Relaxed point defects in AuAl2 (Fm-3m)

Each is one defect in a periodic cell, named by the atoms that it adds and removes. Nearby atoms may have rearranged, and its site needn't be the most stable one. Unless it was free, the lattice is the bulk crystal's, which may come from another functional.

One interstitial H atom (Al32Au16H), relaxed in PBEsol with the lattice free:
49
Lattice="-6.0203 6.0253 5.9841 -6.0203 -6.0251 5.9843 6.0226 -6.0251 5.9866" pbc="T T T"
Al -4.451 -4.481 4.458
Al -1.486 -1.509 4.462
Au -2.981 -3.004 5.97
Au 3.003 -3.011 5.978
Al -4.495 -4.519 7.457
Al -1.491 -4.529 7.461
Al 1.512 -4.537 7.468
Al 4.525 -4.527 7.453
Al -4.513 -1.52 7.453
Al -1.49 -1.506 7.467
Al 1.508 -1.513 7.474
Al -4.513 1.502 7.453
Al -1.49 1.488 7.467
Al -4.495 4.5 7.456
Au -3.009 -6.034 8.943
Au -6.011 -3.029 8.947
Au -3.04 -0.009 8.947
Au -6.011 3.011 8.947
Au 3.032 -6.034 8.955
Au 0.015 -3.033 8.966
H -0.594 -0.009 10.322
Al -1.582 -10.441 10.396
Al -4.509 -7.534 10.449
Al -7.507 -4.534 10.446
Al -4.509 -4.534 10.449
Al -10.471 -1.562 10.443
Al -1.582 -1.628 10.396
Al -1.501 -7.512 10.454
Al 1.522 -7.527 10.455
Al -1.501 -4.557 10.454
Al 1.522 -4.542 10.455
Al -7.508 -1.518 10.451
Al -4.528 -1.516 10.453
Al -7.508 1.499 10.451
Al -4.528 1.497 10.453
Au -6.004 -6.034 11.953
Au 0.008 -6.034 11.954
Au -9.001 -3.04 11.954
Au -3.018 -3.032 11.962
Au -11.979 -0.009 11.954
Au -6.012 -0.009 11.952
Al -1.496 -7.54 13.45
Al -1.496 -4.529 13.45
Al -7.512 -1.514 13.445
Al -1.495 -1.516 13.437
Al -4.512 -4.531 13.458
Al -4.508 -1.507 13.452
Au -3.001 -6.034 14.947
Au -6.005 -3.011 14.95
